Relaxed structures from a DFT study of O3 adsorbed on Ru(0001) precovered with 2.5 acac per nm²

They can include metastable forms and reference structures, such as a clean host or a free molecule. Learned potentials proposed many of the starting structures, and made any amorphous part.

A slab (C20H28O11Ru100), relaxed in rev-vdW-DF2 with the first 50 atoms held:
159
Lattice="13.5531 0 0 -6.7765 11.7373 0 0 0 25" pbc="T T F"
Ru 0 1.565 6
Ru 2.711 1.565 6
Ru 5.421 1.565 6
Ru 8.132 1.565 6
Ru 10.842 1.565 6
Ru -1.355 3.912 6
Ru 1.355 3.912 6
Ru 4.066 3.912 6
Ru 6.777 3.912 6
Ru 9.487 3.912 6
Ru -2.711 6.26 6
Ru 0 6.26 6
Ru 2.711 6.26 6
Ru 5.421 6.26 6
Ru 8.132 6.26 6
Ru -4.066 8.607 6
Ru -1.355 8.607 6
Ru 1.355 8.607 6
Ru 4.066 8.607 6
Ru 6.776 8.607 6
Ru -5.421 10.955 6
Ru -2.711 10.955 6
Ru 0 10.955 6
Ru 2.711 10.955 6
Ru 5.421 10.955 6
Ru 1.355 0.782 8.138
Ru 4.066 0.782 8.138
Ru 6.777 0.782 8.138
Ru 9.487 0.782 8.138
Ru 12.198 0.782 8.138
Ru 0 3.13 8.138
Ru 2.711 3.13 8.138
Ru 5.421 3.13 8.138
Ru 8.132 3.13 8.138
Ru 10.843 3.13 8.138
Ru -1.355 5.477 8.138
Ru 1.355 5.477 8.138
Ru 4.066 5.477 8.138
Ru 6.777 5.477 8.138
Ru 9.487 5.477 8.138
Ru -2.711 7.825 8.138
Ru 0 7.825 8.138
Ru 2.711 7.825 8.138
Ru 5.421 7.825 8.138
Ru 8.132 7.825 8.138
Ru -4.066 10.172 8.138
Ru -1.355 10.172 8.138
Ru 1.355 10.172 8.138
Ru 4.066 10.172 8.138
Ru 6.777 10.172 8.138
Ru 5.419 6.272 10.246
Ru 8.14 6.27 10.24
Ru -5.412 10.942 10.245
Ru -0.006 1.563 10.271
Ru 2.711 1.57 10.295
Ru 5.416 1.555 10.3
Ru 8.127 1.568 10.292
Ru 10.84 1.559 10.261
Ru -1.362 3.91 10.28
Ru 1.359 3.912 10.264
Ru 4.058 3.908 10.263
Ru 6.782 3.902 10.259
Ru 9.472 3.899 10.267
Ru -2.694 6.257 10.29
Ru -0.003 6.263 10.256
Ru 2.699 6.269 10.255
Ru -4.077 8.611 10.271
Ru -1.338 8.592 10.293
Ru 1.331 8.602 10.308
Ru 4.083 8.595 10.274
Ru 6.761 8.597 10.292
Ru 5.435 10.936 10.253
Ru -2.699 10.954 10.28
Ru 0 10.95 10.277
Ru 2.706 10.95 10.278
Ru 1.311 0.716 12.31
Ru 9.516 0.818 12.338
Ru 5.398 3.153 12.319
Ru 10.854 3.158 12.32
Ru 4.019 5.478 12.33
Ru 6.817 5.459 12.332
Ru 9.524 5.491 12.308
Ru -2.784 7.818 12.335
Ru 8.15 7.809 12.311
Ru 2.744 7.85 12.314
Ru -4.058 10.123 12.3
Ru -1.343 10.148 12.347
Ru 1.379 10.19 12.345
Ru 4.077 10.167 12.327
Ru 4.063 0.783 12.366
Ru 6.748 0.805 12.373
Ru 12.156 0.803 12.353
Ru 0.021 3.075 12.405
Ru 2.652 3.122 12.399
Ru 8.136 3.18 12.373
Ru -1.44 5.396 12.373
Ru 1.421 5.453 12.351
Ru 5.399 7.76 12.412
Ru 6.842 10.111 12.446
Ru 0.026 7.85 12.644
O -0.032 6.017 13.565
C 5.021 11.29 14.142
C 5.743 4.764 14.151
O -6.073 11.266 14.183
O 10.025 1.143 14.312
O 0.628 3.099 14.275
O 2.064 3.133 14.269
H 5.376 3.698 14.315
O 7.907 3.733 14.338
O 5 7.096 14.344
H 4.162 10.535 14.257
O 3.745 0.595 14.352
O 6.788 0.88 14.375
C 7.178 4.862 14.447
C 4.68 5.776 14.425
O -1.286 9.963 14.376
O 1.665 10.297 14.44
C 11.305 0.868 14.535
C 6.322 10.664 14.491
H -2.977 7.907 14.59
C -0.945 8.696 14.561
C 0.443 8.291 14.786
C 1.463 9.25 15.114
C -2.029 7.84 15.179
H 8.758 6.074 15.262
H -1.742 6.788 15.288
H 0.537 7.334 15.307
H 2.775 6.043 15.41
H 7.118 6.79 15.422
H 11.825 2.745 15.451
H 3.427 4.396 15.541
C 3.699 5.459 15.529
C 7.696 5.859 15.452
C 3.978 0.847 15.583
C 6.51 1.117 15.592
C 11.974 1.668 15.614
H 5.582 8.941 15.57
H 7.356 9.159 15.613
C 6.389 9.682 15.627
H -0.503 1.469 15.664
H 3.208 8.395 15.96
C 5.22 1.164 16.157
H 2.042 1.522 16.168
H 8.237 2.229 16.155
H -2.279 8.269 16.168
C 2.354 9.012 16.299
H -4.496 11.512 16.312
H 8.402 0.489 16.352
C 2.764 0.75 16.474
C 7.704 1.327 16.491
H 7.613 5.415 16.462
H 4.161 5.722 16.501
H 11.502 1.399 16.577
H 6.302 10.234 16.583
H 2.751 9.968 16.665
H 1.845 8.469 17.107
H 5.193 1.362 17.229
H 3.015 0.873 17.535
H 7.419 1.419 17.546

A slab (C20H28O11Ru100), relaxed in rev-vdW-DF2 with the first 50 atoms held:
159
Lattice="13.5531 0 0 -6.7765 11.7373 0 0 0 25" pbc="T T F"
Ru 0 1.565 6
Ru 2.711 1.565 6
Ru 5.421 1.565 6
Ru 8.132 1.565 6
Ru 10.842 1.565 6
Ru -1.355 3.912 6
Ru 1.355 3.912 6
Ru 4.066 3.912 6
Ru 6.777 3.912 6
Ru 9.487 3.912 6
Ru -2.711 6.26 6
Ru 0 6.26 6
Ru 2.711 6.26 6
Ru 5.421 6.26 6
Ru 8.132 6.26 6
Ru -4.066 8.607 6
Ru -1.355 8.607 6
Ru 1.355 8.607 6
Ru 4.066 8.607 6
Ru 6.776 8.607 6
Ru -5.421 10.955 6
Ru -2.711 10.955 6
Ru 0 10.955 6
Ru 2.711 10.955 6
Ru 5.421 10.955 6
Ru 1.355 0.782 8.138
Ru 4.066 0.782 8.138
Ru 6.777 0.782 8.138
Ru 9.487 0.782 8.138
Ru 12.198 0.782 8.138
Ru 0 3.13 8.138
Ru 2.711 3.13 8.138
Ru 5.421 3.13 8.138
Ru 8.132 3.13 8.138
Ru 10.843 3.13 8.138
Ru -1.355 5.477 8.138
Ru 1.355 5.477 8.138
Ru 4.066 5.477 8.138
Ru 6.777 5.477 8.138
Ru 9.487 5.477 8.138
Ru -2.711 7.825 8.138
Ru 0 7.825 8.138
Ru 2.711 7.825 8.138
Ru 5.421 7.825 8.138
Ru 8.132 7.825 8.138
Ru -4.066 10.172 8.138
Ru -1.355 10.172 8.138
Ru 1.355 10.172 8.138
Ru 4.066 10.172 8.138
Ru 6.777 10.172 8.138
Ru -4.076 8.611 10.237
Ru -0.003 1.555 10.266
Ru 2.708 1.57 10.287
Ru 5.414 1.56 10.284
Ru 8.125 1.555 10.278
Ru 10.839 1.552 10.277
Ru -1.357 3.92 10.295
Ru 1.367 3.909 10.268
Ru 4.072 3.91 10.286
Ru 6.772 3.913 10.279
Ru 9.492 3.913 10.305
Ru 0.003 6.25 10.259
Ru -2.724 6.26 10.282
Ru 2.727 6.255 10.265
Ru 5.415 6.261 10.267
Ru 8.133 6.26 10.268
Ru -1.355 8.604 10.279
Ru 1.362 8.61 10.279
Ru 4.073 8.617 10.251
Ru 6.774 8.607 10.274
Ru 2.699 10.935 10.278
Ru -5.426 10.95 10.259
Ru -2.705 10.959 10.262
Ru 0.004 10.95 10.288
Ru 5.427 10.959 10.279
Ru 4.035 0.738 12.324
Ru 9.485 0.724 12.346
Ru 12.178 0.796 12.329
Ru 8.126 3.094 12.332
Ru 10.88 3.073 12.336
Ru 1.399 5.478 12.316
Ru 6.821 5.485 12.33
Ru 5.425 7.836 12.302
Ru -0.022 7.877 12.341
Ru -1.384 10.136 12.325
Ru 6.787 10.142 12.316
Ru -4.033 10.181 12.301
Ru 4.118 10.154 12.31
Ru 1.333 0.724 12.36
Ru 6.735 0.755 12.401
Ru 0.068 3.115 12.361
Ru 2.687 3.146 12.371
Ru 5.413 3.125 12.359
Ru -1.468 5.451 12.416
Ru 4.081 5.514 12.357
Ru -2.744 7.894 12.403
Ru 8.1 7.881 12.404
Ru 1.349 10.1 12.388
Ru 9.481 5.414 12.466
Ru 2.743 7.846 12.454
O 0 6.231 13.498
O 11.869 2.009 14.104
O 8.052 5.633 14.057
O -2.788 5.697 14.117
H 10.009 0.651 14.23
O 0.687 3.398 14.229
O 2.116 3.38 14.259
O 0.993 0.323 14.408
O 8.168 2.88 14.376
O 5.395 3.024 14.445
C 8.077 6.984 14.37
C -2.86 7.069 14.385
C -4.197 7.667 14.429
O 1.596 9.672 14.412
C 7.977 1.592 14.503
O 4.046 5.7 14.486
C 2.336 7.39 14.529
C 2.639 8.815 14.487
C 6.668 0.988 14.605
C 5.457 1.767 14.715
H 4.263 10.279 14.738
H 1.284 7.219 14.791
C 9.144 0.773 14.968
H -4.226 8.623 14.961
H -0.139 11.721 15.037
H 3.333 1.558 15.072
C 3.186 6.347 15.128
H 6.061 6.928 15.099
C 3.852 9.362 15.208
H -0.906 7.14 15.31
H 4.658 8.622 15.267
H 2.075 11.502 15.273
H 4.293 0.056 15.392
C 4.286 1.154 15.442
C 12.173 2.133 15.359
C 7.031 7.354 15.393
C -1.922 7.507 15.491
H 6.942 8.444 15.491
C 0.508 0.42 15.586
H -1.895 8.604 15.563
H 10.499 3.457 15.691
H 9.647 1.326 15.777
H -1.454 4.19 15.826
C -0.52 1.268 16.048
C 11.519 3.283 16.064
H 3.546 9.645 16.235
H -5.341 10.313 16.17
H 7.308 6.924 16.374
H 4.383 1.459 16.502
H -2.279 7.094 16.453
H 2.042 5.313 16.563
C 2.942 5.955 16.554
C -5.574 11.289 16.618
H 2.159 0.014 16.907
H 3.784 5.365 16.935
H -0.591 1.335 17.136
H 11.519 3.145 17.154
H 2.74 6.828 17.191
H -6.18 11.145 17.522

A slab (C20H28O11Ru100), relaxed in rev-vdW-DF2 with the first 50 atoms held:
159
Lattice="13.5531 0 0 -6.7765 11.7373 0 0 0 25" pbc="T T F"
Ru 0 1.565 6
Ru 2.711 1.565 6
Ru 5.421 1.565 6
Ru 8.132 1.565 6
Ru 10.842 1.565 6
Ru -1.355 3.912 6
Ru 1.355 3.912 6
Ru 4.066 3.912 6
Ru 6.777 3.912 6
Ru 9.487 3.912 6
Ru -2.711 6.26 6
Ru 0 6.26 6
Ru 2.711 6.26 6
Ru 5.421 6.26 6
Ru 8.132 6.26 6
Ru -4.066 8.607 6
Ru -1.355 8.607 6
Ru 1.355 8.607 6
Ru 4.066 8.607 6
Ru 6.776 8.607 6
Ru -5.421 10.955 6
Ru -2.711 10.955 6
Ru 0 10.955 6
Ru 2.711 10.955 6
Ru 5.421 10.955 6
Ru 1.355 0.782 8.138
Ru 4.066 0.782 8.138
Ru 6.777 0.782 8.138
Ru 9.487 0.782 8.138
Ru 12.198 0.782 8.138
Ru 0 3.13 8.138
Ru 2.711 3.13 8.138
Ru 5.421 3.13 8.138
Ru 8.132 3.13 8.138
Ru 10.843 3.13 8.138
Ru -1.355 5.477 8.138
Ru 1.355 5.477 8.138
Ru 4.066 5.477 8.138
Ru 6.777 5.477 8.138
Ru 9.487 5.477 8.138
Ru -2.711 7.825 8.138
Ru 0 7.825 8.138
Ru 2.711 7.825 8.138
Ru 5.421 7.825 8.138
Ru 8.132 7.825 8.138
Ru -4.066 10.172 8.138
Ru -1.355 10.172 8.138
Ru 1.355 10.172 8.138
Ru 4.066 10.172 8.138
Ru 6.777 10.172 8.138
Ru 5.42 10.954 10.219
Ru 0.006 1.586 10.275
Ru 2.709 1.569 10.289
Ru 5.422 1.567 10.29
Ru 8.122 1.563 10.298
Ru 10.835 1.577 10.274
Ru -1.348 3.91 10.28
Ru 1.355 3.925 10.258
Ru 4.061 3.909 10.29
Ru 6.784 3.913 10.29
Ru 9.481 3.914 10.288
Ru 2.689 6.248 10.265
Ru 5.437 6.249 10.268
Ru -2.712 6.266 10.278
Ru 0.005 6.257 10.271
Ru 8.13 6.257 10.281
Ru -4.065 8.601 10.28
Ru -1.366 8.605 10.273
Ru 1.36 8.612 10.28
Ru 4.072 8.611 10.258
Ru 6.784 8.602 10.257
Ru -5.431 10.949 10.266
Ru -2.703 10.951 10.273
Ru 0.001 10.957 10.271
Ru 2.699 10.958 10.277
Ru 12.177 0.828 12.338
Ru 5.411 3.131 12.343
Ru 10.868 3.128 12.313
Ru -1.357 5.479 12.337
Ru 4.073 5.502 12.299
Ru 9.472 5.495 12.338
Ru 5.424 7.825 12.304
Ru 8.129 7.846 12.306
Ru 0.008 7.879 12.332
Ru 2.761 7.858 12.311
Ru -4.061 10.146 12.306
Ru -1.367 10.168 12.303
Ru 1.37 10.177 12.315
Ru 4.066 10.165 12.32
Ru 6.782 10.158 12.339
Ru 1.317 0.7 12.354
Ru 4.048 0.749 12.367
Ru 6.783 0.748 12.419
Ru 9.536 0.76 12.369
Ru 0.046 3.122 12.437
Ru 2.665 3.126 12.387
Ru 8.152 3.12 12.365
Ru 6.758 5.497 12.373
Ru 1.35 5.531 12.492
Ru -2.729 7.852 12.457
O 4.073 7.121 13.956
C 5.418 11.226 14.112
H 3.404 0.806 14.177
O 1.502 5.755 14.2
O 0.989 0.148 14.337
O 10.133 0.696 14.341
O 2.107 3.041 14.274
O 0.706 3.085 14.296
H 9.287 5.051 14.296
H 4.717 10.347 14.286
C 11.479 0.746 14.444
C 5.537 1.597 14.429
O 5.398 2.905 14.38
O 6.51 5.583 14.442
O -1.556 5.687 14.362
C -2.581 6.523 14.421
O -0.036 8.21 14.437
C 6.854 10.888 14.401
O 8.254 2.936 14.493
C 6.864 0.993 14.604
C -2.401 7.958 14.655
C 4.322 0.822 14.874
C 9.685 5.911 14.919
H 6.843 0.029 15.124
C 7.88 1.915 15.117
H 8.881 6.638 15.079
C -1.095 8.417 15.086
H -3.238 8.427 15.18
H -2.233 11.53 15.17
C 4.066 7.177 15.277
H 11.647 2.683 15.383
H 2.974 9.004 15.392
H -5.414 9.464 15.378
C 11.996 1.649 15.53
H 6.406 9.035 15.453
C 7.122 9.87 15.488
H -0.463 1.658 15.56
C 6.071 5.681 15.623
H 2.011 7.544 15.632
H 3.846 1.388 15.696
H 9.919 5.381 15.862
C 2.981 8.009 15.872
C 4.981 6.492 16.05
H 7.742 4.532 16.348
C -0.968 9.098 16.422
H 11.604 1.284 16.498
C 8.391 1.685 16.509
H -0.039 9.68 16.473
H 7.049 10.361 16.478
H 8.751 0.649 16.595
H -1.838 9.738 16.632
H 9.209 2.376 16.742
C 6.762 4.87 16.695
H 6.144 3.98 16.9
H 3.094 8.115 16.958
H 4.83 6.551 17.129
H 7.568 1.817 17.232
H -0.937 8.324 17.209
H 6.857 5.437 17.632

A slab (C20H28O11Ru100), relaxed in rev-vdW-DF2 with the first 50 atoms held:
159
Lattice="13.5531 0 0 -6.7765 11.7373 0 0 0 27.5" pbc="T T F"
Ru 0 1.565 6
Ru 2.711 1.565 6
Ru 5.421 1.565 6
Ru 8.132 1.565 6
Ru 10.842 1.565 6
Ru -1.355 3.912 6
Ru 1.355 3.912 6
Ru 4.066 3.912 6
Ru 6.777 3.912 6
Ru 9.487 3.912 6
Ru -2.711 6.26 6
Ru 0 6.26 6
Ru 2.711 6.26 6
Ru 5.421 6.26 6
Ru 8.132 6.26 6
Ru -4.066 8.607 6
Ru -1.355 8.607 6
Ru 1.355 8.607 6
Ru 4.066 8.607 6
Ru 6.776 8.607 6
Ru -5.421 10.955 6
Ru -2.711 10.955 6
Ru 0 10.955 6
Ru 2.711 10.955 6
Ru 5.421 10.955 6
Ru 1.355 0.782 8.138
Ru 4.066 0.782 8.138
Ru 6.777 0.782 8.138
Ru 9.487 0.782 8.138
Ru 12.198 0.782 8.138
Ru 0 3.13 8.138
Ru 2.711 3.13 8.138
Ru 5.421 3.13 8.138
Ru 8.132 3.13 8.138
Ru 10.843 3.13 8.138
Ru -1.355 5.477 8.138
Ru 1.355 5.477 8.138
Ru 4.066 5.477 8.138
Ru 6.777 5.477 8.138
Ru 9.487 5.477 8.138
Ru -2.711 7.825 8.138
Ru 0 7.825 8.138
Ru 2.711 7.825 8.138
Ru 5.421 7.825 8.138
Ru 8.132 7.825 8.138
Ru -4.066 10.172 8.138
Ru -1.355 10.172 8.138
Ru 1.355 10.172 8.138
Ru 4.066 10.172 8.138
Ru 6.777 10.172 8.138
Ru 0.013 1.573 10.274
Ru 2.714 1.559 10.259
Ru 5.433 1.565 10.284
Ru 8.127 1.566 10.254
Ru 10.851 1.573 10.256
Ru -1.356 3.913 10.325
Ru 1.341 3.904 10.28
Ru 4.063 3.905 10.277
Ru 6.758 3.916 10.256
Ru 9.487 3.908 10.266
Ru -2.707 6.262 10.28
Ru -0.008 6.259 10.289
Ru 2.715 6.258 10.281
Ru 5.414 6.266 10.271
Ru 8.12 6.271 10.261
Ru -4.063 8.613 10.286
Ru -1.362 8.608 10.279
Ru 1.358 8.599 10.287
Ru 4.068 8.596 10.279
Ru 6.771 8.605 10.288
Ru 2.7 10.948 10.259
Ru -5.412 10.95 10.261
Ru -2.721 10.961 10.271
Ru 0.006 10.955 10.278
Ru 5.43 10.956 10.269
Ru 4.095 0.794 12.313
Ru 9.513 0.785 12.326
Ru 12.178 0.771 12.292
Ru 2.745 3.092 12.305
Ru 5.419 3.11 12.313
Ru 8.159 3.178 12.335
Ru 4.084 5.433 12.341
Ru 6.816 5.474 12.301
Ru 9.437 5.499 12.305
Ru -0.003 7.834 12.343
Ru 2.746 7.811 12.34
Ru 8.128 7.822 12.316
Ru -1.379 10.201 12.317
Ru 4.1 10.209 12.327
Ru 6.783 10.177 12.299
Ru 1.334 0.781 12.437
Ru 6.785 0.783 12.425
Ru 0.007 3.077 12.386
Ru 10.76 3.116 12.368
Ru 1.37 5.443 12.359
Ru -1.393 5.474 12.404
Ru -2.726 7.835 12.362
Ru -4.077 10.205 12.389
Ru 1.357 10.184 12.352
Ru 5.469 7.807 12.47
O 9.231 2.802 14.092
H 1.997 5.555 14.151
C 9.081 1.417 14.35
O 3.098 7.786 14.341
O 0.187 2.615 14.395
O 4.36 5.231 14.449
O 0.003 7.665 14.378
C 4.351 8.225 14.432
O 1.282 10.421 14.367
H 3.903 10.388 14.378
C 0.782 0.269 14.474
C 7.635 1.046 14.494
C 1.173 1.692 14.458
C -0.104 6.367 14.487
O -2.759 7.678 14.451
O -4.246 10.361 14.521
C -1.386 5.701 14.609
C 0.433 11.424 14.575
C -2.624 6.428 14.738
C 5.479 7.328 14.669
H -1.358 10.182 14.711
H 13.275 0.166 14.755
H 2.837 3.076 14.771
C 1.117 5.599 14.897
H 6.993 1.79 14.986
H -1.368 4.696 15.041
C 5.265 5.939 14.993
C 4.46 9.621 14.988
H 8.829 6.15 15.083
H 5.496 9.947 15.134
C -5.136 10.996 15.139
H 3.196 1.381 15.208
C 2.408 2.148 15.203
H 0.888 4.582 15.226
H 6.335 7.789 15.169
C -0.86 11.025 15.242
H 5.215 0.127 15.335
H 11.041 1.19 15.264
H 9.811 4.669 15.394
C 9.978 1.022 15.505
H 6.835 4.611 15.535
C 9.788 5.766 15.462
H 1.644 6.192 15.665
H 3.041 11.713 15.783
H 3.913 9.648 15.948
C 6.102 5.266 16.042
H -0.626 10.627 16.246
H 2.134 2.379 16.251
H 9.724 1.65 16.38
H 9.868 6.056 16.526
C -5.324 10.73 16.596
H 5.46 4.615 16.654
H 6.642 5.975 16.681
H -4.875 9.769 16.878
H 7.165 10.761 16.873
H -4.84 11.527 17.198
O 2.992 1.123 18.852
O 2.701 0.771 20.087
O 1.66 0.014 20.249

A slab (C20H28O11Ru100), relaxed in rev-vdW-DF2 with the first 50 atoms held:
159
Lattice="13.5531 0 0 -6.7765 11.7373 0 0 0 27.5" pbc="T T F"
Ru 0 1.565 6
Ru 2.711 1.565 6
Ru 5.421 1.565 6
Ru 8.132 1.565 6
Ru 10.842 1.565 6
Ru -1.355 3.912 6
Ru 1.355 3.912 6
Ru 4.066 3.912 6
Ru 6.777 3.912 6
Ru 9.487 3.912 6
Ru -2.711 6.26 6
Ru 0 6.26 6
Ru 2.711 6.26 6
Ru 5.421 6.26 6
Ru 8.132 6.26 6
Ru -4.066 8.607 6
Ru -1.355 8.607 6
Ru 1.355 8.607 6
Ru 4.066 8.607 6
Ru 6.776 8.607 6
Ru -5.421 10.955 6
Ru -2.711 10.955 6
Ru 0 10.955 6
Ru 2.711 10.955 6
Ru 5.421 10.955 6
Ru 1.355 0.782 8.138
Ru 4.066 0.782 8.138
Ru 6.777 0.782 8.138
Ru 9.487 0.782 8.138
Ru 12.198 0.782 8.138
Ru 0 3.13 8.138
Ru 2.711 3.13 8.138
Ru 5.421 3.13 8.138
Ru 8.132 3.13 8.138
Ru 10.843 3.13 8.138
Ru -1.355 5.477 8.138
Ru 1.355 5.477 8.138
Ru 4.066 5.477 8.138
Ru 6.777 5.477 8.138
Ru 9.487 5.477 8.138
Ru -2.711 7.825 8.138
Ru 0 7.825 8.138
Ru 2.711 7.825 8.138
Ru 5.421 7.825 8.138
Ru 8.132 7.825 8.138
Ru -4.066 10.172 8.138
Ru -1.355 10.172 8.138
Ru 1.355 10.172 8.138
Ru 4.066 10.172 8.138
Ru 6.777 10.172 8.138
Ru 0.012 1.574 10.273
Ru 2.715 1.559 10.259
Ru 5.433 1.565 10.284
Ru 8.126 1.566 10.253
Ru 10.851 1.572 10.256
Ru -1.356 3.913 10.324
Ru 1.342 3.904 10.281
Ru 4.063 3.905 10.277
Ru 6.758 3.915 10.256
Ru 9.487 3.909 10.266
Ru -2.707 6.262 10.279
Ru -0.008 6.258 10.29
Ru 2.715 6.258 10.281
Ru 5.414 6.265 10.27
Ru 8.12 6.271 10.261
Ru -4.063 8.613 10.285
Ru -1.362 8.608 10.28
Ru 1.358 8.599 10.287
Ru 4.068 8.596 10.279
Ru 6.772 8.604 10.287
Ru -5.412 10.95 10.261
Ru 2.701 10.948 10.26
Ru -2.72 10.961 10.271
Ru 0.006 10.955 10.277
Ru 5.43 10.956 10.269
Ru 4.096 0.794 12.312
Ru 9.512 0.786 12.325
Ru 12.179 0.771 12.291
Ru 2.748 3.091 12.307
Ru 5.421 3.11 12.313
Ru 8.16 3.176 12.336
Ru 4.085 5.433 12.34
Ru 6.817 5.474 12.302
Ru 9.437 5.497 12.304
Ru -0.001 7.834 12.343
Ru 2.747 7.811 12.34
Ru 8.129 7.824 12.316
Ru -1.378 10.199 12.318
Ru 4.101 10.208 12.327
Ru 6.784 10.175 12.299
Ru 1.332 0.78 12.43
Ru 6.785 0.782 12.426
Ru 0.005 3.077 12.384
Ru 10.76 3.118 12.368
Ru 1.369 5.444 12.359
Ru -1.391 5.474 12.406
Ru -2.725 7.834 12.363
Ru -4.077 10.205 12.387
Ru 1.359 10.184 12.35
Ru 5.47 7.806 12.468
O 9.231 2.802 14.093
H 2 5.559 14.152
O 3.099 7.786 14.34
C 9.082 1.417 14.351
O 0.177 2.619 14.388
O 4.363 5.232 14.447
O 0.006 7.666 14.379
C 4.351 8.226 14.431
O 1.289 10.42 14.364
H 3.902 10.391 14.369
C 0.788 0.279 14.472
C 7.637 1.043 14.494
C 1.168 1.702 14.452
C -0.1 6.368 14.488
O -2.756 7.677 14.452
O -4.236 10.373 14.517
C -1.381 5.7 14.61
C 0.436 11.42 14.569
H 2.832 3.097 14.717
C -2.62 6.427 14.739
C 5.48 7.331 14.67
H -1.355 10.177 14.693
H 13.283 0.171 14.758
C 1.121 5.601 14.898
H 6.993 1.786 14.986
H -1.362 4.696 15.043
C 5.268 5.942 14.992
C 4.46 9.624 14.981
H 8.834 6.158 15.101
H 5.495 9.951 15.128
C -5.121 11.013 15.138
H 3.2 1.409 15.178
C 2.411 2.175 15.171
H 0.893 4.583 15.227
H 6.336 7.792 15.169
C -0.855 11.014 15.233
H 5.219 0.113 15.339
H 11.045 1.185 15.262
H 9.809 4.665 15.375
C 9.982 1.02 15.504
H 6.824 4.595 15.532
C 9.794 5.761 15.463
H 1.649 6.193 15.665
H 3.042 11.711 15.782
H 3.91 9.655 15.94
C 6.106 5.266 16.039
H 2.149 2.421 16.219
H -0.617 10.598 16.229
H 9.735 1.648 16.382
H 9.89 6.029 16.532
C -5.304 10.761 16.595
H 5.458 4.631 16.662
H 6.661 5.973 16.667
H 7.181 10.642 16.839
H -4.732 9.882 16.917
H -4.985 11.648 17.178
O 2.405 1.575 18.622
O 0.309 1.066 19.187
O 1.445 1.607 19.525

A slab (C20H28O11Ru100), relaxed in rev-vdW-DF2 with the first 50 atoms held:
159
Lattice="13.5531 0 0 -6.7765 11.7373 0 0 0 25" pbc="T T F"
Ru 0 1.565 6
Ru 2.711 1.565 6
Ru 5.421 1.565 6
Ru 8.132 1.565 6
Ru 10.842 1.565 6
Ru -1.355 3.912 6
Ru 1.355 3.912 6
Ru 4.066 3.912 6
Ru 6.777 3.912 6
Ru 9.487 3.912 6
Ru -2.711 6.26 6
Ru 0 6.26 6
Ru 2.711 6.26 6
Ru 5.421 6.26 6
Ru 8.132 6.26 6
Ru -4.066 8.607 6
Ru -1.355 8.607 6
Ru 1.355 8.607 6
Ru 4.066 8.607 6
Ru 6.776 8.607 6
Ru -5.421 10.955 6
Ru -2.711 10.955 6
Ru 0 10.955 6
Ru 2.711 10.955 6
Ru 5.421 10.955 6
Ru 1.355 0.782 8.138
Ru 4.066 0.782 8.138
Ru 6.777 0.782 8.138
Ru 9.487 0.782 8.138
Ru 12.198 0.782 8.138
Ru 0 3.13 8.138
Ru 2.711 3.13 8.138
Ru 5.421 3.13 8.138
Ru 8.132 3.13 8.138
Ru 10.843 3.13 8.138
Ru -1.355 5.477 8.138
Ru 1.355 5.477 8.138
Ru 4.066 5.477 8.138
Ru 6.777 5.477 8.138
Ru 9.487 5.477 8.138
Ru -2.711 7.825 8.138
Ru 0 7.825 8.138
Ru 2.711 7.825 8.138
Ru 5.421 7.825 8.138
Ru 8.132 7.825 8.138
Ru -4.066 10.172 8.138
Ru -1.355 10.172 8.138
Ru 1.355 10.172 8.138
Ru 4.066 10.172 8.138
Ru 6.777 10.172 8.138
Ru 0.013 1.573 10.272
Ru 2.715 1.557 10.257
Ru 5.432 1.562 10.28
Ru 8.125 1.568 10.257
Ru 10.852 1.571 10.253
Ru -1.359 3.912 10.319
Ru 1.342 3.903 10.279
Ru 4.063 3.902 10.275
Ru 6.762 3.917 10.254
Ru 9.486 3.908 10.272
Ru -2.709 6.261 10.285
Ru -0.006 6.257 10.286
Ru 2.715 6.257 10.279
Ru 5.414 6.262 10.274
Ru 8.118 6.269 10.272
Ru -4.065 8.61 10.277
Ru -1.36 8.607 10.274
Ru 1.358 8.598 10.284
Ru 4.067 8.597 10.277
Ru 6.772 8.605 10.287
Ru 2.702 10.947 10.261
Ru -5.415 10.951 10.262
Ru -2.72 10.961 10.268
Ru 0.008 10.955 10.276
Ru 5.43 10.956 10.271
Ru 4.097 0.791 12.309
Ru 9.509 0.779 12.32
Ru 12.18 0.772 12.293
Ru 2.745 3.089 12.304
Ru 5.424 3.109 12.311
Ru 8.153 3.155 12.331
Ru 4.08 5.431 12.335
Ru 6.785 5.465 12.303
Ru -2.724 7.848 12.341
Ru 0 7.833 12.342
Ru 2.741 7.809 12.338
Ru 8.116 7.849 12.316
Ru -1.377 10.197 12.312
Ru 1.357 10.18 12.349
Ru 4.103 10.204 12.332
Ru 6.783 10.173 12.301
Ru 1.338 0.777 12.431
Ru 6.782 0.78 12.424
Ru -0.001 3.075 12.38
Ru 10.767 3.103 12.361
Ru 1.368 5.444 12.353
Ru -1.364 5.472 12.39
Ru 9.445 5.496 12.368
Ru 5.461 7.799 12.448
Ru -4.079 10.202 12.381
O 9.222 2.763 14.084
H 1.956 5.576 14.187
H 8.778 5.641 14.176
O 3.073 7.79 14.34
H 3.903 10.401 14.336
C 9.067 1.383 14.351
O 0.134 2.605 14.391
O 4.326 5.229 14.439
O -2.771 7.678 14.387
O -0.025 7.665 14.38
C 4.327 8.226 14.425
O 1.274 10.399 14.364
C 0.878 0.297 14.491
C 7.621 1.019 14.495
C 1.165 1.731 14.451
C -2.673 6.38 14.518
C -0.134 6.371 14.514
O -4.151 10.389 14.51
H 2.794 3.198 14.635
C -1.404 5.688 14.575
C 5.457 7.326 14.633
C 0.42 11.397 14.569
H -1.372 10.15 14.689
H 13.385 0.093 14.772
C 1.087 5.612 14.938
C 9.654 5.643 14.941
H 6.981 1.765 14.988
H -1.402 4.681 15.003
C 5.18 5.96 15.027
C 4.454 9.627 14.952
C 2.405 2.279 15.126
H 6.319 7.778 15.142
H 5.492 9.929 15.123
H 3.222 1.545 15.162
H 9.83 4.607 15.248
C -0.873 10.988 15.228
C -4.953 11.097 15.159
H 5.2 0.087 15.328
H 11.028 1.148 15.262
H 0.857 4.592 15.258
C 9.964 0.991 15.506
H 1.606 6.201 15.713
H 9.157 6.247 15.726
H 3.021 11.685 15.795
H 3.901 9.675 15.908
H 2.145 2.583 16.16
C 5.858 5.399 16.237
H 6.943 5.568 16.173
H -0.638 10.572 16.225
H 5.637 4.33 16.339
H 9.717 1.629 16.376
O 8.01 7.909 16.466
C -4.997 10.978 16.641
H -5.937 10.456 16.916
H -4.155 10.381 17.011
H 1.746 0.233 17.116
H 5.524 5.944 17.137
O 6.29 8.887 17.526
O 7.277 8.002 17.585
